Relaxed structures from a DFT study of a neutral Sn atom on Si's site in H-covered Si(001)-2×1, strained by +1.5% in its plane

They can include metastable forms, forms that only their symmetry keeps from distorting, and reference structures, such as a clean host or a free molecule. Many lattices were held, and may come from another functional. Learned potentials proposed many of the starting structures, and made any amorphous part.

A slab (48 H, 223 Si and 1 Sn atoms), relaxed in r2SCAN+rVV10 with the first 64 atoms held:
272
Lattice="15.6054 0 0 0 15.6054 0 0 0 32.5" pbc="T T F"
H 1.144 1.951 6
H 2.758 1.951 6
H 5.045 1.951 6
H 6.659 1.951 6
H 8.946 1.951 6
H 10.56 1.951 6
H 12.848 1.951 6
H 14.462 1.951 6
H 1.144 5.852 6
H 2.758 5.852 6
H 5.045 5.852 6
H 6.659 5.852 6
H 8.946 5.852 6
H 10.56 5.852 6
H 12.848 5.852 6
H 14.462 5.852 6
H 1.144 9.753 6
H 2.758 9.753 6
H 5.045 9.753 6
H 6.659 9.753 6
H 8.946 9.753 6
H 10.56 9.753 6
H 12.848 9.753 6
H 14.462 9.753 6
H 1.144 13.655 6
H 2.758 13.655 6
H 5.045 13.655 6
H 6.659 13.655 6
H 8.946 13.655 6
H 10.56 13.655 6
H 12.848 13.655 6
H 14.462 13.655 6
Si 0 1.951 6.955
Si 3.901 1.951 6.955
Si 7.803 1.951 6.955
Si 11.704 1.951 6.955
Si 0 5.852 6.955
Si 3.901 5.852 6.955
Si 7.803 5.852 6.955
Si 11.704 5.852 6.955
Si 0 9.753 6.955
Si 3.901 9.753 6.955
Si 7.803 9.753 6.955
Si 11.704 9.753 6.955
Si 0 13.655 6.955
Si 3.901 13.655 6.955
Si 7.803 13.655 6.955
Si 11.704 13.655 6.955
Si 0 0 8.3
Si 3.901 0 8.3
Si 7.803 0 8.3
Si 11.704 0 8.3
Si 0 3.901 8.3
Si 3.901 3.901 8.3
Si 7.803 3.901 8.3
Si 11.704 3.901 8.3
Si 0 7.803 8.3
Si 3.901 7.803 8.3
Si 7.803 7.803 8.3
Si 11.704 7.803 8.3
Si 0 11.704 8.3
Si 3.901 11.704 8.3
Si 7.803 11.704 8.3
Si 11.704 11.704 8.3
Si 1.951 0 9.639
Si 5.852 0 9.644
Si 9.753 0 9.638
Si 13.655 0 9.645
Si 1.951 3.901 9.638
Si 5.852 3.901 9.644
Si 9.753 3.901 9.637
Si 13.655 3.901 9.644
Si 1.951 7.803 9.638
Si 5.852 7.803 9.644
Si 9.753 7.803 9.637
Si 13.655 7.803 9.644
Si 1.951 11.705 9.638
Si 5.852 11.704 9.644
Si 9.753 11.704 9.638
Si 13.654 11.704 9.644
Si 1.951 1.951 10.978
Si 5.852 1.951 10.989
Si 9.754 1.951 10.977
Si 13.654 1.951 10.99
Si 1.951 5.853 10.977
Si 5.853 5.852 10.989
Si 9.754 5.852 10.977
Si 13.655 5.852 10.988
Si 1.951 9.754 10.977
Si 5.852 9.753 10.989
Si 9.753 9.753 10.976
Si 13.654 9.753 10.988
Si 1.951 13.655 10.978
Si 5.852 13.654 10.989
Si 9.754 13.655 10.977
Si 13.654 13.654 10.989
Si 0.007 1.951 12.325
Si 3.895 1.951 12.325
Si 7.81 1.95 12.324
Si 11.697 1.951 12.325
Si 0.007 5.852 12.323
Si 3.895 5.852 12.324
Si 7.81 5.851 12.324
Si 11.697 5.852 12.324
Si 0.007 9.752 12.323
Si 3.895 9.753 12.324
Si 7.81 9.753 12.324
Si 11.697 9.753 12.324
Si 0.006 13.653 12.325
Si 3.895 13.654 12.325
Si 7.81 13.654 12.324
Si 11.697 13.654 12.325
Si 0.009 -0.001 13.664
Si 3.894 0 13.666
Si 7.814 -0.001 13.665
Si 11.693 0 13.665
Si 0.01 3.903 13.666
Si 3.892 3.902 13.665
Si 7.814 3.901 13.665
Si 11.694 3.902 13.665
Si 0.01 7.802 13.665
Si 3.892 7.802 13.665
Si 7.813 7.802 13.665
Si 11.693 7.803 13.665
Si 0.009 11.701 13.665
Si 3.892 11.703 13.665
Si 7.813 11.702 13.665
Si 11.693 11.703 13.665
Si 1.95 -0.001 15.024
Si 5.855 0 14.986
Si 9.754 0 15.029
Si 13.654 0 14.984
Si 1.951 3.902 15.028
Si 5.853 3.902 14.984
Si 9.754 3.902 15.03
Si 13.654 3.903 14.985
Si 1.951 7.802 15.027
Si 5.853 7.802 14.984
Si 9.753 7.802 15.029
Si 13.654 7.802 14.984
Si 1.951 11.702 15.028
Si 5.853 11.702 14.984
Si 9.753 11.702 15.029
Si 13.653 11.701 14.984
Si 5.855 1.952 16.316
Si 13.655 1.952 16.313
Si 5.854 5.852 16.317
Si 13.652 5.854 16.317
Si 5.854 9.752 16.316
Si 13.652 9.75 16.317
Si 5.855 13.653 16.315
Si 13.655 13.653 16.313
Si 1.95 1.948 16.374
Si 9.754 1.951 16.379
Si 1.951 5.853 16.379
Si 9.753 5.853 16.381
Si 1.951 9.751 16.379
Si 9.753 9.751 16.381
Si 1.95 13.655 16.374
Si 9.754 13.654 16.378
Si 3.935 1.948 17.681
Si 15.571 1.949 17.684
Si 7.77 1.953 17.691
Si 11.741 1.953 17.687
Si 3.938 5.853 17.689
Si 7.768 5.852 17.693
Si 11.737 5.855 17.694
Si 15.569 5.852 17.687
Si 11.737 9.749 17.694
Si 3.938 9.751 17.689
Si 7.768 9.751 17.692
Si 15.569 9.751 17.687
Si 3.935 13.656 17.681
Si 7.771 13.651 17.691
Si 11.74 13.652 17.687
Si 15.571 13.655 17.683
Si 3.949 -0.001 19.023
Si 7.755 -0.001 19.028
Si 11.759 -0.001 19.023
Si 15.558 -0.001 19.025
Si 3.948 3.897 19.022
Si 7.76 3.903 19.037
Si 11.753 3.902 19.032
Si 15.558 3.898 19.024
Si 3.953 7.802 19.035
Si 7.755 7.802 19.038
Si 11.745 7.802 19.045
Si 15.553 7.802 19.031
Si 3.948 11.707 19.022
Si 7.76 11.701 19.036
Si 11.752 11.702 19.031
Si 15.558 11.705 19.024
Si 1.952 -0.001 20.261
Si 9.76 -0.001 20.255
Si 1.951 3.898 20.262
Si 9.76 3.91 20.281
Si 1.949 7.801 20.265
Si 9.744 7.801 20.291
Si 1.951 11.704 20.261
Si 9.76 11.693 20.28
Si 5.849 -0.001 20.466
Si 5.846 3.891 20.464
Si 13.66 3.896 20.467
Si 5.856 7.801 20.484
Si 13.653 7.801 20.48
Si 5.846 11.711 20.464
Si 13.659 11.707 20.466
Si 13.658 15.604 20.469
Si 1.952 1.948 21.563
Si 9.76 1.945 21.56
Si 1.948 5.848 21.563
Si 9.748 5.855 21.601
Si 9.748 9.748 21.602
Si 1.948 9.754 21.562
Si 1.952 13.654 21.562
Si 9.76 13.658 21.56
Si 5.839 9.769 21.85
Si 5.85 1.944 21.852
Si 13.659 1.947 21.852
Si 5.839 5.833 21.851
Si 13.66 5.84 21.852
Si 13.659 9.763 21.852
Si 5.85 13.659 21.851
Si 13.659 13.655 21.852
Si 7.929 1.921 23.049
Si 7.928 13.682 23.048
Si 0.125 1.947 23.058
Si 3.779 1.948 23.059
Si 11.587 1.945 23.057
Si 0.123 5.847 23.061
Si 3.773 5.846 23.06
Si 7.894 5.755 23.064
Si 11.601 5.845 23.076
Si 0.123 9.755 23.059
Si 3.773 9.756 23.059
Si 7.894 9.847 23.064
Si 11.6 9.758 23.076
Si 0.125 13.654 23.058
Si 3.778 13.655 23.059
Si 11.586 13.657 23.057
Si 3.156 -0.001 24.256
Si 10.964 -0.002 24.257
Si 8.549 3.839 24.258
Si 0.745 3.897 24.257
Si 3.155 3.897 24.258
Si 10.962 3.888 24.261
Si 0.744 7.802 24.253
Si 3.157 7.801 24.253
Si 11.147 7.801 24.324
Si 0.745 11.705 24.256
Si 3.155 11.706 24.257
Si 10.961 11.714 24.262
Si 8.547 11.763 24.258
Si 0.746 15.604 24.256
Si 8.554 15.604 24.255
Sn 8.523 7.801 24.506
H 11.48 -0.001 25.658
H 8.03 3.845 25.658
H 0.228 3.894 25.658
H 3.672 3.898 25.658
H 11.472 3.876 25.665
H 0.232 7.803 25.655
H 3.671 7.802 25.655
H 11.806 7.801 25.663
H 0.228 11.706 25.657
H 3.672 11.705 25.658
H 11.47 11.727 25.665
H 8.029 11.758 25.658
H 0.229 15.603 25.656
H 3.672 15.603 25.657
H 8.03 15.603 25.653
H 7.914 7.801 26.112

A slab (48 H, 223 Si and 1 Sn atoms), relaxed in r2SCAN+rVV10 with the first 64 atoms held:
272
Lattice="15.6054 0 0 0 15.6054 0 0 0 32.5" pbc="T T F"
H 1.144 1.951 6
H 2.758 1.951 6
H 5.045 1.951 6
H 6.659 1.951 6
H 8.946 1.951 6
H 10.56 1.951 6
H 12.848 1.951 6
H 14.462 1.951 6
H 1.144 5.852 6
H 2.758 5.852 6
H 5.045 5.852 6
H 6.659 5.852 6
H 8.946 5.852 6
H 10.56 5.852 6
H 12.848 5.852 6
H 14.462 5.852 6
H 1.144 9.753 6
H 2.758 9.753 6
H 5.045 9.753 6
H 6.659 9.753 6
H 8.946 9.753 6
H 10.56 9.753 6
H 12.848 9.753 6
H 14.462 9.753 6
H 1.144 13.655 6
H 2.758 13.655 6
H 5.045 13.655 6
H 6.659 13.655 6
H 8.946 13.655 6
H 10.56 13.655 6
H 12.848 13.655 6
H 14.462 13.655 6
Si 0 1.951 6.955
Si 3.901 1.951 6.955
Si 7.803 1.951 6.955
Si 11.704 1.951 6.955
Si 0 5.852 6.955
Si 3.901 5.852 6.955
Si 7.803 5.852 6.955
Si 11.704 5.852 6.955
Si 0 9.753 6.955
Si 3.901 9.753 6.955
Si 7.803 9.753 6.955
Si 11.704 9.753 6.955
Si 0 13.655 6.955
Si 3.901 13.655 6.955
Si 7.803 13.655 6.955
Si 11.704 13.655 6.955
Si 0 0 8.3
Si 3.901 0 8.3
Si 7.803 0 8.3
Si 11.704 0 8.3
Si 0 3.901 8.3
Si 3.901 3.901 8.3
Si 7.803 3.901 8.3
Si 11.704 3.901 8.3
Si 0 7.803 8.3
Si 3.901 7.803 8.3
Si 7.803 7.803 8.3
Si 11.704 7.803 8.3
Si 0 11.704 8.3
Si 3.901 11.704 8.3
Si 7.803 11.704 8.3
Si 11.704 11.704 8.3
Si 1.951 0 9.638
Si 5.852 0 9.644
Si 9.753 0 9.638
Si 13.654 0 9.644
Si 1.951 3.902 9.637
Si 5.852 3.901 9.644
Si 9.753 3.901 9.638
Si 13.655 3.901 9.645
Si 1.951 7.803 9.638
Si 5.852 7.803 9.644
Si 9.753 7.803 9.638
Si 13.655 7.803 9.644
Si 1.951 11.704 9.638
Si 5.852 11.705 9.645
Si 9.753 11.703 9.638
Si 13.654 11.703 9.644
Si 13.655 1.95 10.989
Si 1.952 1.951 10.977
Si 5.853 1.951 10.989
Si 9.753 1.951 10.977
Si 1.952 5.852 10.976
Si 5.853 5.852 10.989
Si 9.753 5.852 10.977
Si 13.655 5.852 10.989
Si 1.952 9.754 10.978
Si 5.852 9.753 10.989
Si 9.753 9.753 10.977
Si 13.655 9.753 10.99
Si 1.953 13.655 10.977
Si 5.852 13.655 10.989
Si 9.753 13.654 10.977
Si 13.654 13.654 10.988
Si 0.008 1.95 12.324
Si 3.895 1.951 12.324
Si 7.81 1.95 12.325
Si 11.696 1.951 12.324
Si 0.008 5.852 12.323
Si 3.895 5.852 12.324
Si 7.81 5.851 12.324
Si 11.696 5.852 12.324
Si 0.008 9.753 12.324
Si 3.896 9.753 12.325
Si 7.81 9.752 12.325
Si 11.696 9.753 12.325
Si 0.008 13.654 12.321
Si 3.896 13.655 12.325
Si 7.81 13.654 12.325
Si 11.696 13.655 12.324
Si 3.894 0.001 13.666
Si 7.813 -0.001 13.665
Si 11.693 0 13.665
Si 0.01 3.901 13.664
Si 3.892 3.902 13.665
Si 7.813 3.901 13.666
Si 11.692 3.902 13.665
Si 0.011 7.802 13.664
Si 3.892 7.802 13.666
Si 7.813 7.801 13.666
Si 11.693 7.802 13.666
Si 0.012 11.706 13.663
Si 3.894 11.703 13.667
Si 7.813 11.703 13.665
Si 11.692 11.704 13.665
Si 0.012 15.602 13.663
Si 5.855 0 14.987
Si 9.752 0 15.03
Si 1.951 3.901 15.028
Si 5.852 3.901 14.985
Si 9.752 3.901 15.03
Si 13.654 3.901 14.982
Si 1.951 7.802 15.029
Si 5.853 7.801 14.986
Si 9.752 7.801 15.031
Si 13.655 7.802 14.982
Si 1.952 11.706 15.027
Si 5.855 11.703 14.987
Si 9.752 11.702 15.031
Si 13.656 11.705 14.98
Si 1.952 15.602 15.026
Si 13.656 15.603 14.98
Si 13.655 1.948 16.308
Si 5.854 1.952 16.318
Si 5.851 5.851 16.319
Si 13.652 5.851 16.315
Si 5.854 9.751 16.319
Si 13.655 9.755 16.309
Si 5.858 13.654 16.319
Si 13.659 13.654 16.312
Si 1.948 1.947 16.374
Si 9.752 1.952 16.382
Si 1.95 5.851 16.379
Si 9.751 5.851 16.383
Si 1.947 9.755 16.375
Si 9.751 9.751 16.382
Si 1.96 13.654 16.38
Si 9.754 13.654 16.381
Si 3.932 1.944 17.682
Si 11.743 1.949 17.683
Si 15.567 1.949 17.684
Si 7.767 1.954 17.698
Si 3.936 5.851 17.692
Si 7.765 5.85 17.696
Si 11.738 5.851 17.692
Si 15.567 5.851 17.687
Si 7.767 9.747 17.699
Si 3.932 9.758 17.683
Si 11.743 9.753 17.683
Si 15.567 9.754 17.684
Si 3.946 13.654 17.696
Si 7.771 13.653 17.697
Si 11.743 13.654 17.685
Si 15.577 13.654 17.682
Si 3.957 0.002 19.036
Si 7.757 0.002 19.038
Si 11.759 0 19.024
Si 3.938 3.89 19.024
Si 7.752 3.905 19.046
Si 11.752 3.895 19.029
Si 15.547 3.898 19.027
Si 3.938 7.811 19.024
Si 7.752 7.795 19.046
Si 11.751 7.807 19.029
Si 15.547 7.804 19.026
Si 3.959 11.7 19.036
Si 7.758 11.7 19.039
Si 11.76 11.703 19.025
Si 15.564 11.705 19.024
Si 15.564 15.602 19.024
Si 1.955 -0.001 20.267
Si 9.763 0.002 20.267
Si 1.939 3.897 20.264
Si 9.761 3.899 20.277
Si 1.938 7.807 20.263
Si 9.76 7.799 20.278
Si 1.956 11.703 20.267
Si 9.764 11.696 20.268
Si 5.859 0.004 20.488
Si 5.832 3.887 20.472
Si 13.65 3.9 20.478
Si 5.832 7.813 20.472
Si 13.649 7.799 20.478
Si 5.859 11.696 20.488
Si 13.665 11.706 20.463
Si 13.664 15.598 20.463
Si 1.955 1.949 21.568
Si 9.771 1.948 21.58
Si 9.806 5.849 21.571
Si 1.893 5.852 21.556
Si 9.771 9.75 21.58
Si 1.954 9.753 21.569
Si 1.958 13.654 21.568
Si 9.767 13.652 21.56
Si 13.669 1.937 21.845
Si 5.703 5.85 21.811
Si 13.669 9.761 21.845
Si 13.667 13.651 21.848
Si 5.862 1.953 21.885
Si 13.639 5.85 21.872
Si 5.863 9.746 21.884
Si 5.857 13.653 21.865
Si 0.125 1.942 23.06
Si 7.952 1.905 23.087
Si 11.612 1.932 23.061
Si 3.777 1.95 23.073
Si 0.094 5.85 23.071
Si 11.586 5.849 23.097
Si 3.693 5.851 23.051
Si 3.778 9.749 23.073
Si 0.125 9.756 23.061
Si 7.952 9.792 23.087
Si 11.611 9.766 23.061
Si 0.129 13.651 23.061
Si 3.782 13.652 23.069
Si 7.939 13.651 23.054
Si 11.597 13.65 23.053
Sn 7.839 5.849 23.258
Si 0.723 3.895 24.262
Si 3.132 3.898 24.263
Si 11.033 3.863 24.295
Si 0.723 7.805 24.263
Si 3.132 7.803 24.263
Si 11.033 7.835 24.296
Si 0.745 11.704 24.261
Si 3.156 11.702 24.266
Si 8.568 11.734 24.263
Si 10.98 11.711 24.261
Si 0.744 15.601 24.26
Si 3.155 15.602 24.265
Si 8.569 15.569 24.262
Si 10.98 15.592 24.259
Si 8.639 3.71 24.439
Si 8.639 7.988 24.438
H 0.202 3.887 25.661
H 3.656 3.923 25.66
H 11.621 3.856 25.667
H 0.202 7.811 25.661
H 3.655 7.779 25.662
H 11.621 7.84 25.668
H 0.228 11.702 25.662
H 3.669 11.7 25.668
H 8.052 11.729 25.664
H 11.498 11.717 25.661
H 0.227 15.602 25.661
H 3.667 15.602 25.667
H 8.053 15.572 25.662
H 11.5 15.585 25.658
H 8.187 3.592 25.855
H 8.187 8.105 25.855

A slab (48 H, 223 Si and 1 Sn atoms), relaxed in r2SCAN+rVV10 with the first 64 atoms held:
272
Lattice="15.6054 0 0 0 15.6054 0 0 0 32.5" pbc="T T F"
H 1.144 1.951 6
H 2.758 1.951 6
H 5.045 1.951 6
H 6.659 1.951 6
H 8.946 1.951 6
H 10.56 1.951 6
H 12.848 1.951 6
H 14.462 1.951 6
H 1.144 5.852 6
H 2.758 5.852 6
H 5.045 5.852 6
H 6.659 5.852 6
H 8.946 5.852 6
H 10.56 5.852 6
H 12.848 5.852 6
H 14.462 5.852 6
H 1.144 9.753 6
H 2.758 9.753 6
H 5.045 9.753 6
H 6.659 9.753 6
H 8.946 9.753 6
H 10.56 9.753 6
H 12.848 9.753 6
H 14.462 9.753 6
H 1.144 13.655 6
H 2.758 13.655 6
H 5.045 13.655 6
H 6.659 13.655 6
H 8.946 13.655 6
H 10.56 13.655 6
H 12.848 13.655 6
H 14.462 13.655 6
Si 0 1.951 6.955
Si 3.901 1.951 6.955
Si 7.803 1.951 6.955
Si 11.704 1.951 6.955
Si 0 5.852 6.955
Si 3.901 5.852 6.955
Si 7.803 5.852 6.955
Si 11.704 5.852 6.955
Si 0 9.753 6.955
Si 3.901 9.753 6.955
Si 7.803 9.753 6.955
Si 11.704 9.753 6.955
Si 0 13.655 6.955
Si 3.901 13.655 6.955
Si 7.803 13.655 6.955
Si 11.704 13.655 6.955
Si 0 0 8.3
Si 3.901 0 8.3
Si 7.803 0 8.3
Si 11.704 0 8.3
Si 0 3.901 8.3
Si 3.901 3.901 8.3
Si 7.803 3.901 8.3
Si 11.704 3.901 8.3
Si 0 7.803 8.3
Si 3.901 7.803 8.3
Si 7.803 7.803 8.3
Si 11.704 7.803 8.3
Si 0 11.704 8.3
Si 3.901 11.704 8.3
Si 7.803 11.704 8.3
Si 11.704 11.704 8.3
Si 1.951 0 9.638
Si 5.852 0 9.644
Si 9.753 0 9.638
Si 13.655 0.001 9.643
Si 1.951 3.902 9.638
Si 5.852 3.902 9.644
Si 9.753 3.901 9.638
Si 13.655 3.902 9.644
Si 1.951 7.803 9.638
Si 5.852 7.802 9.644
Si 9.753 7.802 9.638
Si 13.655 7.802 9.644
Si 1.951 11.704 9.638
Si 5.852 11.704 9.644
Si 9.753 11.703 9.638
Si 13.655 11.702 9.643
Si 1.951 1.951 10.977
Si 5.852 1.951 10.989
Si 9.753 1.951 10.977
Si 13.655 1.951 10.989
Si 1.951 5.852 10.977
Si 5.852 5.852 10.99
Si 9.753 5.852 10.978
Si 13.655 5.852 10.99
Si 1.951 9.754 10.978
Si 5.852 9.753 10.989
Si 9.753 9.752 10.978
Si 13.655 9.752 10.99
Si 1.95 13.655 10.977
Si 5.852 13.655 10.988
Si 9.754 13.654 10.977
Si 13.655 13.654 10.984
Si 0.007 1.951 12.325
Si 3.895 1.952 12.324
Si 7.809 1.951 12.325
Si 11.696 1.951 12.324
Si 0.007 5.852 12.324
Si 3.895 5.853 12.325
Si 7.809 5.851 12.325
Si 11.697 5.852 12.324
Si 0.008 9.752 12.325
Si 3.895 9.753 12.325
Si 7.809 9.752 12.325
Si 11.697 9.752 12.325
Si 0.004 13.654 12.32
Si 3.895 13.655 12.323
Si 7.809 13.654 12.323
Si 11.7 13.655 12.32
Si 3.892 0 13.664
Si 7.812 -0.001 13.664
Si 0.01 3.902 13.666
Si 3.891 3.902 13.666
Si 7.812 3.901 13.666
Si 11.693 3.902 13.666
Si 0.012 7.801 13.667
Si 3.892 7.803 13.667
Si 7.812 7.802 13.667
Si 11.693 7.802 13.667
Si 0.008 11.705 13.662
Si 3.892 11.705 13.665
Si 7.812 11.704 13.664
Si 11.697 11.706 13.662
Si 0.008 15.602 13.662
Si 11.697 15.603 13.661
Si 5.852 -0.001 14.986
Si 13.655 0.001 14.984
Si 1.951 3.902 15.03
Si 5.852 3.901 14.987
Si 9.752 3.901 15.03
Si 13.654 3.902 14.985
Si 1.952 7.802 15.031
Si 5.852 7.803 14.987
Si 9.752 7.802 15.031
Si 13.655 7.802 14.985
Si 1.949 11.708 15.022
Si 5.852 11.704 14.986
Si 9.756 11.707 15.021
Si 13.655 11.703 14.985
Si 1.948 15.6 15.021
Si 9.756 15.6 15.021
Si 5.852 1.949 16.318
Si 13.655 1.952 16.317
Si 5.852 5.852 16.319
Si 13.655 5.852 16.318
Si 5.852 9.753 16.319
Si 13.655 9.752 16.318
Si 5.853 13.654 16.32
Si 13.655 13.655 16.314
Si 1.945 1.943 16.369
Si 9.759 1.942 16.369
Si 1.955 5.852 16.385
Si 9.75 5.851 16.385
Si 1.945 9.761 16.371
Si 9.759 9.761 16.37
Si 1.956 13.655 16.378
Si 9.75 13.654 16.376
Si 3.924 1.939 17.678
Si 7.78 1.939 17.679
Si 11.738 1.951 17.688
Si 15.572 1.951 17.688
Si 3.941 5.852 17.7
Si 7.763 5.851 17.699
Si 11.738 5.851 17.691
Si 15.573 5.852 17.691
Si 3.925 9.763 17.68
Si 7.78 9.764 17.68
Si 11.738 9.752 17.689
Si 15.573 9.752 17.69
Si 3.939 13.654 17.696
Si 7.767 13.654 17.696
Si 11.736 13.655 17.683
Si 15.575 13.655 17.683
Si 3.952 0 19.039
Si 7.752 -0.001 19.039
Si 3.936 3.881 19.021
Si 7.768 3.881 19.021
Si 11.749 3.901 19.034
Si 15.561 3.902 19.034
Si 3.936 7.821 19.023
Si 7.768 7.821 19.022
Si 11.749 7.801 19.034
Si 15.561 7.801 19.035
Si 3.953 11.703 19.04
Si 7.753 11.703 19.04
Si 11.75 11.707 19.026
Si 15.561 11.707 19.026
Si 11.749 15.603 19.025
Si 15.56 15.603 19.025
Si 1.949 0 20.271
Si 9.754 0 20.271
Si 1.95 3.904 20.286
Si 9.755 3.904 20.286
Si 1.95 7.797 20.287
Si 9.755 7.797 20.286
Si 1.95 11.702 20.271
Si 9.755 11.701 20.272
Si 5.853 3.781 20.417
Si 5.852 7.921 20.419
Si 13.655 3.897 20.471
Si 13.656 7.803 20.471
Si 5.853 11.717 20.496
Si 13.655 11.712 20.458
Si 5.852 15.591 20.494
Si 13.655 15.595 20.459
Si 1.943 1.949 21.578
Si 9.762 1.948 21.578
Si 1.915 5.85 21.606
Si 9.789 5.85 21.605
Si 1.942 9.753 21.578
Si 9.761 9.752 21.578
Si 1.949 13.654 21.57
Si 9.754 13.654 21.571
Si 13.655 1.934 21.836
Si 13.654 9.768 21.835
Si 5.852 1.922 21.886
Si 13.656 5.851 21.853
Si 5.852 9.781 21.888
Si 5.852 13.654 21.875
Si 13.654 13.653 21.85
Sn 5.852 5.85 21.954
Si 0.101 1.934 23.056
Si 11.603 1.935 23.056
Si 3.76 1.957 23.087
Si 7.944 1.956 23.086
Si 0.085 5.85 23.085
Si 11.621 5.851 23.084
Si 3.759 9.744 23.087
Si 7.945 9.744 23.088
Si 0.1 9.767 23.056
Si 11.603 9.768 23.056
Si 0.118 13.653 23.061
Si 3.772 13.653 23.072
Si 7.931 13.653 23.073
Si 11.586 13.653 23.061
Si 3.617 5.85 23.223
Si 8.087 5.85 23.222
Si 0.656 3.876 24.283
Si 3.058 3.857 24.342
Si 8.647 3.857 24.341
Si 11.048 3.877 24.282
Si 0.655 7.825 24.283
Si 3.057 7.844 24.342
Si 8.646 7.843 24.342
Si 11.049 7.825 24.282
Si 0.731 11.707 24.262
Si 3.142 11.705 24.269
Si 8.56 11.705 24.269
Si 10.972 11.708 24.262
Si 0.73 15.599 24.262
Si 3.142 15.602 24.269
Si 8.561 15.602 24.269
Si 10.973 15.6 24.262
H 3.559 3.824 25.748
H 8.144 3.824 25.746
H 0.092 3.863 25.665
H 11.612 3.865 25.664
H 0.092 7.837 25.665
H 11.612 7.836 25.665
H 3.557 7.877 25.748
H 8.144 7.874 25.747
H 0.211 11.706 25.662
H 3.65 11.707 25.673
H 8.054 11.707 25.674
H 11.491 11.708 25.662
H 0.211 15.6 25.662
H 3.65 15.6 25.673
H 8.054 15.599 25.674
H 11.492 15.599 25.661
